Relaxed structures from a DFT study of interstitial H in amorphous In-Ga-Zn oxide (In:Ga:Zn = 10:1:1)

They can include metastable forms and reference structures, such as a clean host or a free molecule. Learned potentials proposed many of the starting structures, and made any amorphous part.

A periodic cell (Ga6In60O105Zn6), relaxed in r2SCAN:
177
Lattice="13.2396 0 0 0 13.2396 0 0 0 13.2396" pbc="T T T"
O 4.239 5.108 0.013
O 9.87 10.191 0.039
O 7.19 11.624 0.064
O 5.032 7.776 0.361
In 6.447 9.708 0.445
Zn 9.152 12.076 0.42
In 8.356 3.124 0.473
O 1.727 3.307 0.63
In 2.176 11.524 0.583
O 11.354 12.513 0.623
In 0.907 8.187 0.706
O 6.459 1.281 0.791
O 12.849 5.055 0.779
O 9.539 1.516 0.907
In 6.013 5.974 0.88
O 1.585 0.325 1.097
O 6.522 3.895 1.181
O 8 6.393 1.23
O 2.561 6.865 1.232
O 4.054 12.286 1.222
In 10.886 5.307 1.313
In 9.482 8.343 1.319
O 0.193 11.051 1.314
O 12.32 1.806 1.397
O 2.276 9.65 1.551
In 3.052 4.848 1.764
O 4.081 2.919 2.005
O 7.835 9.357 2.003
O 9.328 4.029 2.143
In 12.787 13.017 2.137
In 0.208 3.471 2.187
O 5.216 9.96 2.174
In 3.764 8.384 2.299
O 8.921 12.446 2.347
In 2.78 1.331 2.48
In 7.423 0.574 2.584
O 0.052 7.99 2.613
O 10.598 9.634 2.583
In 10.524 2.238 2.665
O 10.31 6.786 2.726
O 4.906 5.424 2.782
Ga 5.734 3.634 2.912
Ga 4.625 11.634 2.903
O 11.716 3.982 3.228
O 1.574 4.899 3.277
In 0.95 10.138 3.307
In 8.628 5.618 3.361
In 9.084 10.739 3.429
Zn 6.584 8.935 3.454
O 6.144 12.396 3.622
O 6.244 2.022 3.656
O 1.236 2.186 3.655
O 0.8 12.346 3.732
O 3.719 0.226 3.842
O 11.52 0.695 3.838
In 11.512 8.247 3.805
O 8.909 1.668 3.944
O 3.274 10.863 3.948
O 4.895 8.077 4.082
O 2.217 8.436 4.115
O 6.904 4.499 4.179
In 0.99 6.784 4.182
O 7.567 7.196 4.175
O 7.703 9.884 4.737
O 12.684 9.866 4.711
In 5.687 6.234 4.776
O 12.279 6.627 5.022
In 5.45 0.685 5.056
In 13.038 1.284 5.121
In 1.734 3.825 5.172
O 9.441 4.691 5.214
In 2.393 12.404 5.167
In 8.006 3.069 5.29
In 11.517 4.68 5.285
O 9.884 11.562 5.334
In 9.85 0.373 5.364
In 3.628 9.322 5.414
O 10.341 8.577 5.594
O 12.992 3.288 5.766
O 4.314 5.077 5.828
O 7.504 13.23 5.843
O 1.525 5.761 5.969
In 8.318 8.071 5.952
In 7.212 11.245 6.245
O 2.959 2.655 6.289
In 11.34 10.351 6.269
O 5.256 10.38 6.353
O 4 0.047 6.462
O 1.054 0.267 6.474
O 6.249 2.337 6.457
O 6.424 7.136 6.629
O 11.629 0.59 6.734
O 2.525 10.804 6.652
O 9.186 1.981 6.757
Zn 11.53 7.404 6.839
In 4.696 3.509 7.188
In 3.102 6.174 7.235
O 3.686 8.117 7.174
O 12.645 8.995 7.418
O 7.693 9.595 7.408
O 11.45 5.492 7.504
O 9.429 7.342 7.737
Zn 1.253 9.889 7.726
In 7.386 0.937 7.764
In 2.567 1.168 7.783
In 5.628 8.811 7.796
In 4.283 11.699 7.803
Ga 12.944 13.151 7.933
O 6.426 12.244 8.221
In 10.636 1.934 8.348
Zn 6.305 6.184 8.311
O 10.549 10.64 8.346
O 0.163 11.431 8.549
O 7.513 4.773 8.623
O 4.559 5.2 8.616
In 9.505 5.43 8.572
O 12.585 2.954 8.815
In 12.972 4.986 8.818
O 3.625 2.637 8.89
O 1.754 5.615 8.913
In 8.974 9.051 8.916
O 9.002 0.487 9.101
O 0.975 0.724 9.126
O 4.742 10.186 9.229
O 3.552 13.067 9.236
O 6.824 7.884 9.337
O 11.717 0.409 9.425
O 6.564 1.97 9.421
In 12.192 9.598 9.429
O 9.892 3.52 9.521
O 1.823 9.312 9.53
O 12.827 7.544 9.816
In 10.261 12.14 9.928
In 4.676 1.29 10.241
In 3.142 4.331 10.161
O 8.401 10.75 10.218
In 6.375 11.227 10.17
Ga 13.109 1.86 10.264
In 1.604 7.372 10.31
In 6.735 3.977 10.362
O 10.382 8.804 10.472
In 0.804 12.139 10.483
O 9.858 5.969 10.602
O 4.059 7.391 10.846
In 7.991 0.961 10.908
O 12.352 5.15 10.937
In 3.406 9.696 10.929
O 1.441 2.962 11
O 12.136 11.124 10.984
O 4.835 3.405 11.136
Ga 10.714 4.108 11.095
O 6.126 13.104 11.111
In 6.042 7.769 11.246
In 11.509 7.237 11.409
O 11.796 2.592 11.566
O 2.121 5.663 11.609
O 0.251 0.546 11.721
O 6.724 5.715 11.73
Zn 9.034 9.664 11.698
O 5.417 9.961 11.747
O 2.311 11.386 11.741
O 7.589 2.759 11.826
O 9.601 13.123 11.778
O 2.188 8.315 12.22
In 0.553 4.402 12.308
In 8.645 6.234 12.347
O 3.953 1.193 12.38
O 7.757 8.338 12.358
In 1.871 1.532 12.607
Ga 3.422 6.827 12.627
O 9.846 4.365 12.748
O 12.593 8.638 12.686
In 11.212 1.06 12.838
In 11.909 10.601 13.098
In 5.55 12.887 13.144
In 5.063 2.904 13.203
O 10.421 7.009 13.208

A periodic cell (Ga6HIn60O105Zn6, charge +1), relaxed in r2SCAN:
178
Lattice="13.2396 0 0 0 13.2396 0 0 0 13.2396" pbc="T T T"
O 9.859 10.264 0.036
O 7.142 11.548 0.248
In 8.425 3.164 0.45
O 5.008 7.793 0.448
In 6.288 9.572 0.418
Zn 9.422 12.261 0.391
O 1.709 3.353 0.58
In 2.123 11.523 0.63
O 11.425 12.564 0.61
O 12.895 5.163 0.743
In 0.887 8.11 0.712
O 6.345 1.091 0.75
O 9.583 1.523 0.871
In 6.003 5.934 0.88
O 1.538 0.349 1.107
O 6.541 3.825 1.176
O 7.977 6.397 1.177
O 2.552 6.847 1.235
H 7.483 11.649 1.166
In 10.935 5.363 1.322
In 9.457 8.385 1.321
O 3.95 12.347 1.312
O 12.324 1.869 1.4
O 2.234 9.615 1.537
O 0.171 11.095 1.467
In 3.056 4.82 1.707
O 4.074 2.89 1.94
O 7.771 9.355 1.947
O 9.348 4.071 2.117
In 0.231 3.517 2.171
O 5.152 9.999 2.208
O 8.695 12.362 2.21
In 12.798 13.088 2.174
In 3.731 8.371 2.324
In 2.803 1.29 2.483
In 7.318 0.612 2.596
O 0.044 7.972 2.63
O 10.593 9.668 2.565
In 10.514 2.295 2.66
O 10.287 6.833 2.707
O 4.9 5.399 2.765
Ga 5.715 3.632 2.901
Ga 4.55 11.656 2.962
O 11.727 4.069 3.174
O 1.603 4.901 3.263
In 0.963 10.081 3.314
In 8.638 5.627 3.359
Zn 6.558 8.964 3.438
In 9.089 10.761 3.427
O 1.264 2.216 3.612
O 6.144 2.021 3.668
O 6.1 12.386 3.679
O 11.441 0.751 3.815
In 11.511 8.269 3.798
O 3.69 0.197 3.896
O 8.843 1.672 3.891
O 3.124 10.856 3.948
O 0.687 12.611 3.909
O 7.569 7.211 4.138
O 4.89 8.085 4.088
O 2.216 8.381 4.129
O 6.913 4.497 4.152
In 0.976 6.739 4.19
In 5.69 6.236 4.744
O 7.694 9.906 4.71
O 12.693 9.906 4.691
O 12.261 6.64 5.023
In 5.42 0.688 5.106
In 13.069 1.177 5.071
In 1.715 3.769 5.153
O 9.454 4.681 5.187
In 2.359 12.406 5.234
In 8 3.079 5.286
In 11.534 4.671 5.276
O 9.908 11.595 5.265
In 9.84 0.407 5.351
In 3.595 9.307 5.427
O 10.338 8.628 5.562
O 12.962 3.216 5.7
O 4.35 5.086 5.849
O 7.525 13.238 5.842
In 8.326 8.096 5.917
O 1.505 5.698 5.977
In 7.169 11.259 6.216
O 2.962 2.64 6.303
O 5.227 10.372 6.349
In 11.34 10.393 6.251
O 3.99 0.023 6.508
O 6.255 2.335 6.462
O 1.065 0.28 6.564
O 6.444 7.144 6.576
O 11.631 0.547 6.723
O 9.199 1.997 6.738
O 2.518 10.788 6.689
Zn 11.512 7.429 6.83
In 4.689 3.498 7.188
In 3.092 6.155 7.225
O 3.704 8.091 7.171
O 12.622 9.033 7.405
O 7.686 9.613 7.379
O 11.464 5.496 7.483
O 9.465 7.368 7.705
In 7.404 0.939 7.761
In 2.581 1.154 7.828
In 5.642 8.791 7.775
Zn 1.234 9.894 7.772
In 4.268 11.654 7.836
Ga 12.951 13.162 7.955
Zn 6.328 6.112 8.178
O 6.41 12.261 8.197
In 10.661 1.945 8.318
O 10.517 10.676 8.334
O 7.544 4.747 8.6
O 4.578 5.196 8.644
In 9.521 5.452 8.551
O 0.139 11.431 8.593
O 12.628 2.943 8.764
In 13.01 4.968 8.752
O 3.65 2.625 8.902
O 1.763 5.642 8.906
In 8.959 9.076 8.896
O 9.015 0.511 9.107
O 0.996 0.707 9.194
O 6.901 7.82 9.234
O 4.827 10.13 9.287
O 3.586 13.028 9.275
O 11.725 0.437 9.433
O 6.579 1.963 9.417
In 12.142 9.653 9.419
O 9.937 3.544 9.497
O 1.922 9.321 9.526
O 12.829 7.667 9.841
In 10.261 12.165 9.93
In 6.365 11.296 10.149
In 4.699 1.271 10.247
Ga 13.137 1.903 10.25
In 3.159 4.31 10.178
O 8.371 10.779 10.232
In 6.737 3.936 10.328
In 1.597 7.408 10.3
O 10.335 8.832 10.473
In 0.723 12.171 10.537
O 9.866 5.997 10.589
In 8.029 0.988 10.925
O 12.388 5.22 10.87
O 4.133 7.56 10.938
O 1.463 2.985 10.982
In 3.404 9.77 10.998
O 12.08 11.146 11.022
Ga 10.752 4.17 11.058
In 6.129 7.551 11.088
O 6.207 13.137 11.148
O 4.853 3.359 11.169
In 11.505 7.288 11.396
O 11.86 2.694 11.55
O 2.171 5.694 11.567
O 6.784 5.639 11.701
Zn 9.014 9.697 11.715
O 0.187 0.609 11.762
O 7.592 2.767 11.847
O 2.181 11.392 11.798
O 9.654 13.17 11.786
O 5.165 10.566 11.996
O 2.161 8.307 12.222
O 3.908 1.112 12.336
In 0.561 4.45 12.265
O 7.617 8.408 12.267
In 8.676 6.219 12.353
In 1.86 1.552 12.614
Ga 3.428 6.864 12.645
O 9.907 4.401 12.735
O 12.577 8.66 12.73
In 11.33 1.139 12.813
In 5.362 12.692 13.049
In 5.138 2.748 13.204
O 4.261 5.162 13.212
O 10.398 7.074 13.193
In 11.926 10.599 13.158

A periodic cell (Ga6HIn60O105Zn6, charge +1), relaxed in HSE06:
178
Lattice="13.2396 0 0 0 13.2396 0 0 0 13.2396" pbc="T T T"
O 9.87 10.267 0.04
O 7.114 11.521 0.246
In 8.437 3.171 0.442
In 6.269 9.559 0.426
Zn 9.44 12.259 0.399
O 5.008 7.788 0.501
O 1.704 3.369 0.574
In 2.119 11.521 0.625
O 11.444 12.572 0.621
O 12.871 5.137 0.718
In 0.897 8.109 0.705
O 6.331 1.065 0.75
O 9.601 1.544 0.871
In 5.999 5.922 0.884
O 1.564 0.36 1.113
H 7.48 11.642 1.149
O 6.539 3.799 1.157
O 7.965 6.366 1.171
O 2.549 6.843 1.23
In 10.929 5.364 1.315
In 9.451 8.384 1.328
O 3.951 12.302 1.283
O 12.332 1.862 1.414
O 2.235 9.605 1.523
O 0.187 11.115 1.493
In 3.065 4.822 1.705
O 4.066 2.884 1.924
O 7.759 9.329 1.936
O 9.353 4.072 2.109
In 0.227 3.527 2.159
O 5.145 9.994 2.228
O 8.66 12.345 2.198
In 12.814 13.107 2.186
In 3.737 8.367 2.318
In 2.783 1.315 2.509
In 7.293 0.596 2.598
O 0.05 7.969 2.627
O 10.564 9.645 2.588
In 10.508 2.302 2.665
O 10.285 6.822 2.699
O 4.911 5.375 2.764
Ga 5.726 3.624 2.891
Ga 4.525 11.653 2.953
O 11.727 4.069 3.158
O 1.605 4.908 3.245
In 0.966 10.023 3.293
In 8.644 5.615 3.361
Zn 6.563 8.96 3.444
In 9.09 10.77 3.43
O 1.267 2.258 3.611
O 6.123 2.009 3.661
O 6.07 12.392 3.675
O 11.428 0.794 3.838
In 11.512 8.256 3.793
O 3.672 0.188 3.881
O 8.826 1.655 3.884
O 3.084 10.86 3.942
O 0.665 12.714 3.944
O 6.926 4.482 4.146
O 4.891 8.067 4.082
O 2.227 8.368 4.117
In 0.988 6.732 4.173
O 7.588 7.192 4.159
In 5.706 6.233 4.748
O 7.707 9.915 4.71
O 12.696 9.904 4.668
O 12.278 6.633 5.009
In 5.409 0.678 5.097
In 13.061 1.196 5.092
In 1.706 3.776 5.147
O 9.47 4.641 5.16
O 9.948 11.606 5.239
In 2.338 12.41 5.23
In 8.003 3.059 5.278
In 11.535 4.678 5.252
In 9.852 0.411 5.352
In 3.591 9.309 5.414
O 10.345 8.611 5.562
O 12.959 3.237 5.691
O 7.512 13.22 5.849
O 4.39 5.091 5.87
O 1.548 5.705 5.941
In 8.328 8.099 5.925
In 11.339 10.378 6.228
In 7.15 11.252 6.214
O 2.937 2.668 6.327
O 5.22 10.371 6.341
O 3.978 0.028 6.487
O 6.253 2.331 6.462
O 1.067 0.29 6.584
O 6.453 7.148 6.577
O 11.639 0.56 6.737
O 9.195 1.974 6.737
O 2.521 10.791 6.68
Zn 11.528 7.432 6.833
O 3.72 8.078 7.133
In 4.682 3.489 7.181
In 3.1 6.152 7.219
O 12.607 9.059 7.411
O 7.683 9.616 7.368
O 11.475 5.518 7.497
O 9.453 7.382 7.72
In 7.4 0.929 7.76
In 2.58 1.158 7.834
In 5.632 8.794 7.764
Zn 1.25 9.91 7.801
In 4.271 11.667 7.818
Ga 12.958 13.168 7.971
Zn 6.329 6.107 8.175
O 6.406 12.261 8.193
In 10.658 1.941 8.326
O 10.508 10.697 8.337
O 4.557 5.192 8.637
In 9.533 5.484 8.581
O 0.145 11.434 8.626
O 7.559 4.776 8.655
In 13.005 4.929 8.748
O 12.637 2.919 8.761
O 3.657 2.626 8.905
O 1.736 5.647 8.885
In 8.954 9.105 8.887
O 9.008 0.52 9.117
O 1 0.701 9.213
O 6.872 7.835 9.221
O 3.611 13.053 9.244
O 4.825 10.148 9.266
O 11.72 0.431 9.432
O 6.582 1.954 9.419
In 12.115 9.68 9.417
O 9.987 3.578 9.473
O 1.984 9.263 9.503
O 12.822 7.738 9.899
In 10.255 12.179 9.933
In 6.35 11.295 10.14
In 4.705 1.274 10.244
In 3.172 4.302 10.168
O 8.349 10.78 10.231
Ga 13.144 1.905 10.263
In 6.751 3.918 10.346
In 1.577 7.393 10.293
O 10.313 8.847 10.467
O 9.885 6.009 10.611
In 0.699 12.182 10.564
In 8.021 0.967 10.93
O 12.407 5.224 10.859
O 1.461 2.99 10.992
O 4.172 7.59 10.992
In 3.407 9.752 10.993
O 12.07 11.152 11.035
Ga 10.771 4.178 11.06
In 6.157 7.539 11.076
O 6.202 13.129 11.146
O 4.869 3.352 11.181
In 11.487 7.324 11.41
O 11.844 2.678 11.542
O 2.196 5.685 11.535
O 6.804 5.638 11.69
Zn 8.997 9.706 11.724
O 0.2 0.622 11.776
O 7.643 2.755 11.833
O 2.146 11.357 11.798
O 9.651 13.168 11.788
O 5.152 10.56 11.984
O 2.143 8.275 12.207
O 3.9 1.113 12.323
In 0.583 4.472 12.255
O 7.603 8.408 12.274
In 8.679 6.212 12.363
In 1.865 1.568 12.626
Ga 3.435 6.866 12.647
O 9.911 4.41 12.732
In 11.334 1.147 12.831
O 12.56 8.668 12.782
In 5.359 12.673 13.041
In 5.132 2.714 13.213
O 4.263 5.177 13.218
O 10.382 7.085 13.198
In 11.928 10.609 13.169

A periodic cell (Ga6In60O105Zn6), relaxed in HSE06:
177
Lattice="13.2396 0 0 0 13.2396 0 0 0 13.2396" pbc="T T T"
O 4.235 5.108 0.026
O 9.878 10.186 0.038
O 7.166 11.596 0.046
O 5.028 7.766 0.393
In 6.433 9.689 0.442
Zn 9.126 12.05 0.415
In 8.366 3.142 0.468
O 1.719 3.319 0.63
In 2.175 11.527 0.573
O 11.369 12.523 0.625
In 0.917 8.209 0.708
O 6.443 1.264 0.798
O 12.82 5.017 0.759
O 9.537 1.54 0.921
In 6.01 5.963 0.878
O 1.611 0.337 1.098
O 6.519 3.877 1.165
O 7.99 6.37 1.227
O 2.561 6.87 1.239
O 4.06 12.248 1.196
In 10.875 5.312 1.3
In 9.482 8.344 1.327
O 0.2 11.061 1.288
O 12.319 1.794 1.409
O 2.275 9.66 1.558
In 3.061 4.854 1.772
O 4.074 2.916 1.999
O 7.829 9.339 1.987
O 9.34 4.035 2.138
In 12.805 13.019 2.133
In 0.2 3.469 2.176
O 5.221 9.95 2.174
In 3.763 8.392 2.297
O 8.886 12.431 2.337
In 2.766 1.351 2.497
In 7.413 0.575 2.586
O 0.057 7.992 2.612
O 10.569 9.613 2.608
In 10.526 2.239 2.675
O 10.311 6.776 2.722
O 4.919 5.404 2.781
Ga 5.745 3.629 2.905
Ga 4.626 11.623 2.886
O 11.722 3.964 3.229
O 1.573 4.9 3.266
In 0.937 10.129 3.303
In 8.633 5.61 3.361
In 9.082 10.746 3.432
Zn 6.593 8.926 3.456
O 6.123 12.416 3.603
O 6.245 2.02 3.661
O 1.223 2.198 3.662
O 0.816 12.303 3.704
O 3.7 0.245 3.844
In 11.513 8.235 3.804
O 11.538 0.716 3.859
O 8.915 1.652 3.949
O 3.302 10.871 3.961
O 4.893 8.062 4.071
O 2.213 8.453 4.112
O 6.92 4.49 4.173
In 1.002 6.793 4.165
O 7.581 7.183 4.191
O 7.71 9.895 4.736
O 12.669 9.851 4.7
In 5.7 6.232 4.776
In 5.443 0.678 5.046
O 12.297 6.623 5.012
In 13.028 1.323 5.15
In 1.722 3.837 5.164
O 9.455 4.66 5.194
In 2.391 12.401 5.156
In 8.009 3.052 5.285
In 11.516 4.693 5.263
O 9.914 11.575 5.316
In 9.867 0.376 5.371
In 3.632 9.326 5.406
O 10.34 8.557 5.599
O 12.989 3.321 5.77
O 4.349 5.082 5.842
O 1.57 5.775 5.931
O 7.479 13.214 5.851
In 8.315 8.073 5.959
In 7.193 11.239 6.247
O 2.93 2.685 6.311
In 11.329 10.332 6.252
O 5.253 10.379 6.358
O 3.996 0.051 6.45
O 1.052 0.273 6.458
O 6.248 2.34 6.462
O 6.43 7.141 6.627
O 2.53 10.809 6.645
O 11.637 0.609 6.746
O 9.18 1.957 6.758
Zn 11.546 7.407 6.844
O 3.707 8.106 7.143
In 4.685 3.504 7.18
In 3.112 6.174 7.227
O 12.628 9.017 7.429
O 7.693 9.598 7.398
O 11.462 5.516 7.527
Zn 1.267 9.898 7.749
In 7.377 0.93 7.764
In 2.568 1.168 7.778
O 9.407 7.352 7.753
In 5.623 8.814 7.791
In 4.288 11.709 7.795
Ga 12.948 13.154 7.94
O 6.425 12.245 8.225
Zn 6.309 6.178 8.303
O 10.54 10.658 8.347
In 10.627 1.928 8.361
O 4.538 5.197 8.605
In 9.515 5.462 8.608
O 0.173 11.434 8.572
O 7.528 4.798 8.682
O 12.587 2.927 8.817
In 12.971 4.94 8.815
O 3.629 2.638 8.889
O 1.73 5.617 8.9
In 8.972 9.077 8.905
O 8.994 0.499 9.111
O 0.978 0.722 9.119
O 4.748 10.201 9.22
O 3.573 13.09 9.211
O 6.797 7.892 9.325
O 11.711 0.399 9.421
O 6.566 1.96 9.428
In 12.162 9.62 9.427
O 9.935 3.551 9.503
O 1.891 9.259 9.507
O 12.825 7.616 9.875
In 10.249 12.153 9.928
In 3.148 4.329 10.146
In 4.68 1.294 10.237
O 8.386 10.751 10.216
In 6.365 11.225 10.17
Ga 13.112 1.853 10.274
In 1.591 7.363 10.313
In 6.742 3.966 10.384
O 10.363 8.813 10.463
In 0.792 12.141 10.497
O 9.874 5.983 10.627
In 7.977 0.948 10.909
O 12.367 5.149 10.926
O 4.076 7.397 10.88
In 3.416 9.674 10.923
O 1.432 2.971 11.009
O 12.129 11.127 10.987
O 4.842 3.408 11.141
Ga 10.73 4.11 11.1
O 6.118 13.099 11.115
In 6.053 7.762 11.234
In 11.497 7.267 11.423
O 11.77 2.562 11.561
O 2.139 5.657 11.588
O 0.286 0.55 11.713
O 6.735 5.715 11.734
Zn 9.023 9.661 11.701
O 5.413 9.943 11.736
O 2.29 11.353 11.734
O 7.625 2.75 11.82
O 9.586 13.123 11.777
O 2.177 8.296 12.218
In 0.572 4.424 12.302
O 3.948 1.206 12.37
In 8.643 6.239 12.352
O 7.745 8.33 12.353
In 1.876 1.549 12.613
Ga 3.428 6.831 12.636
O 9.847 4.375 12.743
O 12.576 8.643 12.73
In 11.182 1.064 12.859
In 11.907 10.613 13.094
In 5.552 12.88 13.145
In 5.05 2.896 13.209
O 10.406 7.019 13.213

A periodic cell (Ga6HIn60O105Zn6, charge -1), relaxed in r2SCAN:
178
Lattice="13.2396 0 0 0 13.2396 0 0 0 13.2396" pbc="T T T"
O 4.268 5.115 0.003
O 7.191 11.656 0.034
In 5.714 13.114 0.011
O 9.818 10.22 0.061
In 8.357 3.1 0.322
O 5.065 7.801 0.484
In 6.415 9.774 0.478
Zn 9.104 12.133 0.496
O 1.714 3.303 0.616
In 2.238 11.523 0.615
In 0.909 8.088 0.651
O 11.336 12.49 0.7
O 9.54 1.51 0.848
O 12.901 5.115 0.795
In 6.034 5.967 0.923
O 1.546 0.29 1.084
O 6.537 3.843 1.179
O 2.581 6.815 1.181
O 8.002 6.409 1.276
In 9.445 8.344 1.311
O 4.086 12.401 1.281
O 12.302 1.819 1.384
In 10.918 5.31 1.357
O 2.311 9.581 1.449
O 0.241 11.081 1.463
H 6.321 0.57 1.675
In 3.051 4.812 1.742
O 4.115 2.883 1.915
O 7.83 9.386 2.008
O 9.265 4.005 2.135
In 0.196 3.461 2.183
In 12.755 13.054 2.178
In 3.824 8.371 2.261
O 5.2 10.082 2.257
In 2.792 1.324 2.382
O 10.706 9.596 2.5
O 8.839 12.406 2.463
In 10.422 2.262 2.637
O 0.096 7.926 2.577
O 10.301 6.791 2.735
O 4.912 5.383 2.79
Ga 5.761 3.619 2.907
Ga 4.527 11.713 3.028
In 7.346 0.373 3.185
O 11.698 4.024 3.191
In 0.995 9.971 3.226
O 1.61 4.857 3.256
In 8.646 5.59 3.381
Zn 6.614 8.971 3.465
In 9.263 10.696 3.463
O 1.294 2.206 3.595
O 3.533 0.16 3.831
O 11.413 0.829 3.84
O 6.032 2.017 3.764
In 11.56 8.202 3.773
O 3.042 10.833 3.901
O 8.828 1.699 4.009
O 2.299 8.294 4.032
O 0.552 12.653 3.973
O 4.946 8.089 4.068
O 6.923 4.471 4.211
In 1.023 6.693 4.156
O 7.593 7.191 4.186
O 5.904 12.353 4.181
O 12.832 9.759 4.706
O 7.778 9.921 4.716
In 5.709 6.235 4.786
O 12.329 6.599 4.986
In 13.05 1.199 5.082
In 1.831 3.714 5.128
In 4.92 1.032 5.181
O 9.49 4.701 5.237
O 10.244 11.562 5.154
In 2.215 12.32 5.222
In 11.578 4.646 5.287
In 9.908 0.357 5.401
In 8.04 3.105 5.395
In 3.566 9.271 5.389
O 10.385 8.581 5.542
O 13.061 3.225 5.701
O 4.349 5.06 5.849
O 1.563 5.635 5.93
In 8.335 8.122 5.937
O 7.874 13.125 5.909
O 3.234 2.485 6.079
In 6.996 11.296 6.095
In 11.441 10.325 6.249
O 5.149 10.319 6.338
O 6.245 2.261 6.534
O 3.801 13.158 6.499
O 1.03 0.296 6.601
O 6.449 7.121 6.633
O 2.447 10.717 6.655
O 11.636 0.551 6.759
O 9.203 2.029 6.803
Zn 11.578 7.403 6.803
O 3.68 8.066 7.138
In 4.756 3.539 7.247
In 3.067 6.141 7.234
O 11.515 5.535 7.437
O 12.626 8.986 7.439
O 7.624 9.643 7.354
O 9.443 7.405 7.709
In 7.431 0.866 7.78
In 5.623 8.783 7.774
Zn 1.22 9.824 7.788
In 4.218 11.635 7.834
In 2.542 1.119 7.858
Ga 12.942 13.116 7.997
O 6.344 12.246 8.139
In 10.672 1.895 8.324
Zn 6.308 6.175 8.324
O 10.514 10.658 8.357
In 9.518 5.498 8.502
O 7.531 4.755 8.559
O 4.532 5.226 8.612
O 0.131 11.37 8.611
O 12.769 2.788 8.704
O 3.564 2.65 8.839
In 12.859 4.828 8.85
O 1.678 5.58 8.897
In 8.918 9.113 8.877
O 8.992 0.522 9.171
O 10.272 3.703 9.233
O 4.736 10.139 9.234
O 0.995 0.602 9.262
O 6.826 7.869 9.333
O 3.597 13.071 9.258
O 11.705 0.372 9.447
O 6.583 1.957 9.475
O 1.909 9.207 9.504
In 12.093 9.62 9.464
O 12.769 7.629 9.859
In 10.193 12.153 9.968
In 3.108 4.336 10.128
O 8.348 10.745 10.218
In 6.328 11.223 10.172
In 4.698 1.286 10.274
Ga 13.077 1.818 10.283
In 1.524 7.312 10.286
In 6.868 3.955 10.359
O 10.296 8.767 10.463
O 9.754 5.904 10.609
In 0.713 12.093 10.585
O 12.3 5.149 10.921
O 4.126 7.328 10.905
In 7.948 1.022 11.029
O 1.386 2.942 11.008
O 4.873 3.47 11.012
In 3.403 9.633 10.951
Ga 10.44 3.996 11.09
O 12.071 11.105 11.068
O 6.052 13.03 11.104
O 8.548 3.082 11.321
In 6.09 7.755 11.265
In 11.45 7.195 11.397
O 11.688 2.569 11.489
O 2.11 5.618 11.594
Zn 9.017 9.676 11.709
O 0.151 0.542 11.799
O 6.748 5.659 11.788
O 5.407 9.895 11.759
O 2.265 11.32 11.772
O 9.575 13.099 11.818
O 2.162 8.243 12.165
In 0.479 4.398 12.285
O 3.899 1.273 12.382
In 8.657 6.227 12.407
O 7.76 8.33 12.398
In 1.822 1.527 12.604
Ga 3.408 6.779 12.598
O 6.715 1.766 12.728
O 12.576 8.649 12.714
In 11.217 1.026 12.826
O 9.951 4.454 12.882
In 4.991 3.042 13.081
O 10.425 7.055 13.219
In 11.875 10.564 13.231
